Relaxed structures: Fm-3m KBr(100) on P63/mmc MoTe2(0001)

6 cells of KBr(100) on 12 of MoTe2(0001), with [01-3] along [11-20]; the film is strained by +4.3% and −2.6% in the plane and +0.1% along its normal. The learned potential PET-MAD placed the film on the substrate, for up to three pairs of terminations. DFT then relaxed up to 6 Å on each side of the interface, with the rest of the substrate held and the rest of the film rigid, and the same atoms of each slab alone.

The interface (36 Br, 36 K, 48 Mo and 96 Te atoms), relaxed in r2SCAN+rVV10:
216
Lattice="-10.6375 0 0 3.5458 -12.2831 0 0 0 60.48" pbc="T T F"
Te -5.324 -11.259 7.835
Te -1.778 -11.259 7.835
Te 1.768 -11.259 7.835
Te -7.097 -8.189 7.835
Te -3.551 -8.189 7.835
Te -0.005 -8.189 7.835
Te -8.87 -5.118 7.835
Te -5.324 -5.118 7.835
Te -1.778 -5.118 7.835
Te -7.097 -2.047 7.835
Te -3.551 -2.047 7.835
Te -0.005 -2.047 7.835
Mo -7.099 -10.235 9.624
Mo -3.553 -10.235 9.624
Mo -0.007 -10.235 9.624
Mo -5.326 -7.164 9.624
Mo -1.78 -7.164 9.624
Mo 1.766 -7.164 9.624
Mo -7.099 -4.094 9.624
Mo -3.553 -4.094 9.624
Mo -0.007 -4.094 9.624
Mo -8.871 -1.023 9.624
Mo -5.326 -1.023 9.624
Mo -1.78 -1.023 9.624
Te -5.325 -11.26 11.418
Te -1.779 -11.26 11.418
Te 1.767 -11.26 11.418
Te -7.098 -8.189 11.418
Te -3.552 -8.189 11.418
Te -0.006 -8.189 11.418
Te -8.87 -5.118 11.418
Te -5.325 -5.118 11.418
Te -1.779 -5.118 11.418
Te -7.098 -2.047 11.418
Te -3.552 -2.047 11.418
Te -0.006 -2.047 11.418
Te -7.092 -10.236 14.896
Te -3.546 -10.236 14.896
Te 0 -10.236 14.896
Te -5.319 -7.165 14.896
Te -1.773 -7.165 14.896
Te 1.773 -7.165 14.896
Te -7.092 -4.094 14.896
Te -3.546 -4.094 14.896
Te 0 -4.094 14.896
Te -8.865 -1.024 14.896
Te -5.319 -1.024 14.896
Te -1.773 -1.024 14.896
Mo -5.319 -11.259 16.691
Mo -1.773 -11.259 16.691
Mo 1.773 -11.259 16.691
Mo -7.092 -8.189 16.691
Mo -3.546 -8.189 16.691
Mo 0 -8.189 16.691
Mo -8.865 -5.118 16.691
Mo -5.319 -5.118 16.691
Mo -1.773 -5.118 16.691
Mo -7.092 -2.047 16.691
Mo -3.546 -2.047 16.691
Mo 0 -2.047 16.691
Te -7.092 -10.236 18.486
Te -3.546 -10.236 18.486
Te 0 -10.236 18.486
Te -5.319 -7.165 18.486
Te -1.773 -7.165 18.486
Te 1.773 -7.165 18.486
Te -7.092 -4.094 18.486
Te -3.546 -4.094 18.486
Te 0 -4.094 18.486
Te -8.865 -1.024 18.486
Te -5.319 -1.024 18.486
Te -1.773 -1.024 18.486
Te -5.319 -11.259 22.016
Te -1.773 -11.259 22.016
Te 1.773 -11.259 22.016
Te -7.092 -8.189 22.016
Te -3.546 -8.189 22.016
Te 0 -8.189 22.016
Te -8.865 -5.118 22.016
Te -5.319 -5.118 22.016
Te -1.773 -5.118 22.016
Te -7.092 -2.047 22.016
Te -3.546 -2.047 22.016
Te 0 -2.047 22.016
Mo -7.092 -10.236 23.811
Mo -3.546 -10.236 23.811
Mo 0 -10.236 23.811
Mo -5.319 -7.165 23.811
Mo -1.773 -7.165 23.811
Mo 1.773 -7.165 23.811
Mo -7.092 -4.094 23.811
Mo -3.546 -4.094 23.811
Mo 0 -4.094 23.811
Mo -8.865 -1.024 23.811
Mo -5.319 -1.024 23.811
Mo -1.773 -1.024 23.811
Te -5.319 -11.259 25.606
Te -1.773 -11.259 25.606
Te 1.773 -11.259 25.606
Te -7.092 -8.189 25.606
Te -3.546 -8.189 25.606
Te 0 -8.189 25.606
Te -8.865 -5.118 25.606
Te -5.319 -5.118 25.606
Te -1.773 -5.118 25.606
Te -7.092 -2.047 25.606
Te -3.546 -2.047 25.606
Te 0 -2.047 25.606
Te -7.08 -10.232 29.076
Te -3.537 -10.233 29.095
Te -0.007 -10.224 29.091
Te -5.305 -7.167 29.088
Te -1.763 -7.165 29.1
Te 1.778 -7.162 29.097
Te -7.078 -4.098 29.092
Te -3.53 -4.1 29.082
Te 0.013 -4.098 29.097
Te -8.851 -1.024 29.091
Te -5.315 -1.018 29.087
Te -1.76 -1.024 29.07
Mo -5.313 -11.257 30.881
Mo -1.768 -11.261 30.893
Mo 1.776 -11.257 30.856
Mo -7.082 -8.191 30.876
Mo -3.539 -8.187 30.889
Mo 0.008 -8.184 30.899
Mo -8.847 -5.116 30.891
Mo -5.299 -5.121 30.88
Mo -1.764 -5.117 30.889
Mo -7.078 -2.052 30.885
Mo -3.533 -2.046 30.861
Mo 0.007 -2.044 30.88
Te -7.1 -10.243 32.659
Te -3.544 -10.235 32.682
Te 0.012 -10.24 32.676
Te -5.317 -7.167 32.68
Te -1.769 -7.161 32.689
Te 1.794 -7.164 32.682
Te -7.062 -4.101 32.676
Te -3.534 -4.077 32.673
Te 0.012 -4.088 32.677
Te -8.856 -1.022 32.67
Te -5.299 -1.034 32.671
Te -1.769 -1.011 32.651
Br -2.245 -11.782 36.271
K 1.026 -10.787 36.312
Br -6.341 -9.705 36.325
K -3.126 -8.715 36.273
Br 0.112 -7.723 36.262
K -7.294 -6.656 36.282
Br -4.049 -5.657 36.259
K -0.81 -4.658 36.323
Br -8.228 -3.586 36.294
K -4.94 -2.583 36.284
Br -1.671 -1.593 36.358
K -9.061 -0.511 36.364
K -2.252 -11.792 39.543
Br 1.007 -10.774 39.546
Br -3.13 -8.72 39.533
K 0.116 -7.707 39.542
Br -7.284 -6.668 39.534
K -4.031 -5.656 39.539
Br -4.929 -2.587 39.533
K -6.38 -9.733 39.567
Br -0.787 -4.643 39.554
K -8.176 -3.602 39.555
K -1.676 -1.57 39.579
Br -9.052 -0.527 39.571
Br -2.256 -11.794 42.816
K 0.995 -10.771 42.816
Br -6.393 -9.747 42.816
K -3.142 -8.723 42.816
Br 0.108 -7.7 42.816
K -7.279 -6.676 42.816
Br -4.029 -5.653 42.816
K -0.778 -4.629 42.816
Br -8.165 -3.606 42.816
K -4.915 -2.582 42.816
Br -1.665 -1.558 42.816
K -9.052 -0.535 42.816
K -2.256 -11.794 46.093
Br 0.995 -10.771 46.093
K -6.393 -9.747 46.093
Br -3.142 -8.723 46.093
K 0.108 -7.7 46.093
Br -7.279 -6.676 46.093
K -4.029 -5.653 46.093
Br -0.778 -4.629 46.093
K -8.165 -3.606 46.093
Br -4.915 -2.582 46.093
K -1.665 -1.558 46.093
Br -9.052 -0.535 46.093
Br -2.264 -11.795 49.365
K 1.007 -10.762 49.376
Br -6.401 -9.748 49.365
K -3.13 -8.715 49.376
Br 0.1 -7.701 49.365
K -7.267 -6.668 49.376
Br -4.037 -5.654 49.365
K -0.766 -4.621 49.376
Br -8.174 -3.607 49.365
K -4.903 -2.574 49.376
Br -1.673 -1.559 49.365
K -9.04 -0.526 49.376
K -2.255 -11.794 52.629
Br 0.994 -10.771 52.647
K -6.392 -9.747 52.629
Br -3.143 -8.724 52.647
K 0.109 -7.7 52.629
Br -7.28 -6.677 52.647
K -4.028 -5.652 52.629
Br -0.779 -4.63 52.647
K -8.165 -3.605 52.629
Br -4.916 -2.583 52.647
K -1.664 -1.558 52.629
Br -9.053 -0.536 52.647

The strained slab of Fm-3m KBr(100) alone (36 Br and 36 K atoms), relaxed in r2SCAN+rVV10:
72
Lattice="-10.6375 0 0 3.5458 -12.2831 0 0 0 30.24" pbc="T T F"
Br -2.264 -11.784 6.932
Br -6.397 -9.737 6.928
Br 0.105 -7.693 6.93
Br -4.037 -5.642 6.935
Br -8.175 -3.599 6.929
Br -1.671 -1.555 6.926
K 0.993 -10.773 6.971
K -3.147 -8.712 6.966
K -7.285 -6.671 6.955
K -0.784 -4.628 6.963
K -4.917 -2.571 6.96
K -9.055 -0.529 6.957
K -2.248 -11.795 10.201
Br 1.002 -10.765 10.215
K -6.376 -9.745 10.195
Br -3.126 -8.717 10.219
K 0.128 -7.687 10.201
Br -7.281 -6.675 10.215
K -4.015 -5.651 10.203
Br -0.772 -4.62 10.217
K -8.15 -3.606 10.198
Br -4.905 -2.579 10.218
K -1.656 -1.551 10.198
Br -9.048 -0.534 10.215
Br -2.255 -11.795 13.483
K 0.996 -10.771 13.483
Br -6.392 -9.747 13.483
K -3.141 -8.724 13.483
Br 0.109 -7.7 13.483
K -7.278 -6.677 13.483
Br -4.028 -5.653 13.483
K -0.777 -4.63 13.483
Br -8.165 -3.606 13.483
K -4.914 -2.582 13.483
Br -1.664 -1.559 13.483
K -9.051 -0.535 13.483
K -2.255 -11.795 16.76
Br 0.996 -10.771 16.76
K -6.392 -9.747 16.76
Br -3.141 -8.724 16.76
K 0.109 -7.7 16.76
Br -7.278 -6.677 16.76
K -4.028 -5.653 16.76
Br -0.777 -4.63 16.76
K -8.165 -3.606 16.76
Br -4.914 -2.582 16.76
K -1.664 -1.559 16.76
Br -9.051 -0.535 16.76
Br -2.263 -11.796 20.032
K 1.008 -10.763 20.043
Br -6.4 -9.748 20.032
K -3.129 -8.716 20.043
Br 0.101 -7.701 20.032
K -7.266 -6.668 20.043
Br -4.036 -5.654 20.032
K -0.765 -4.621 20.043
Br -8.173 -3.607 20.032
K -4.902 -2.574 20.043
Br -1.672 -1.56 20.032
K -9.039 -0.527 20.043
K -2.254 -11.794 23.296
Br 0.994 -10.772 23.314
K -6.391 -9.747 23.296
Br -3.142 -8.725 23.314
K 0.109 -7.7 23.296
Br -7.279 -6.678 23.314
K -4.027 -5.653 23.296
Br -0.778 -4.63 23.314
K -8.164 -3.606 23.296
Br -4.915 -2.583 23.314
K -1.663 -1.559 23.296
Br -9.052 -0.536 23.314
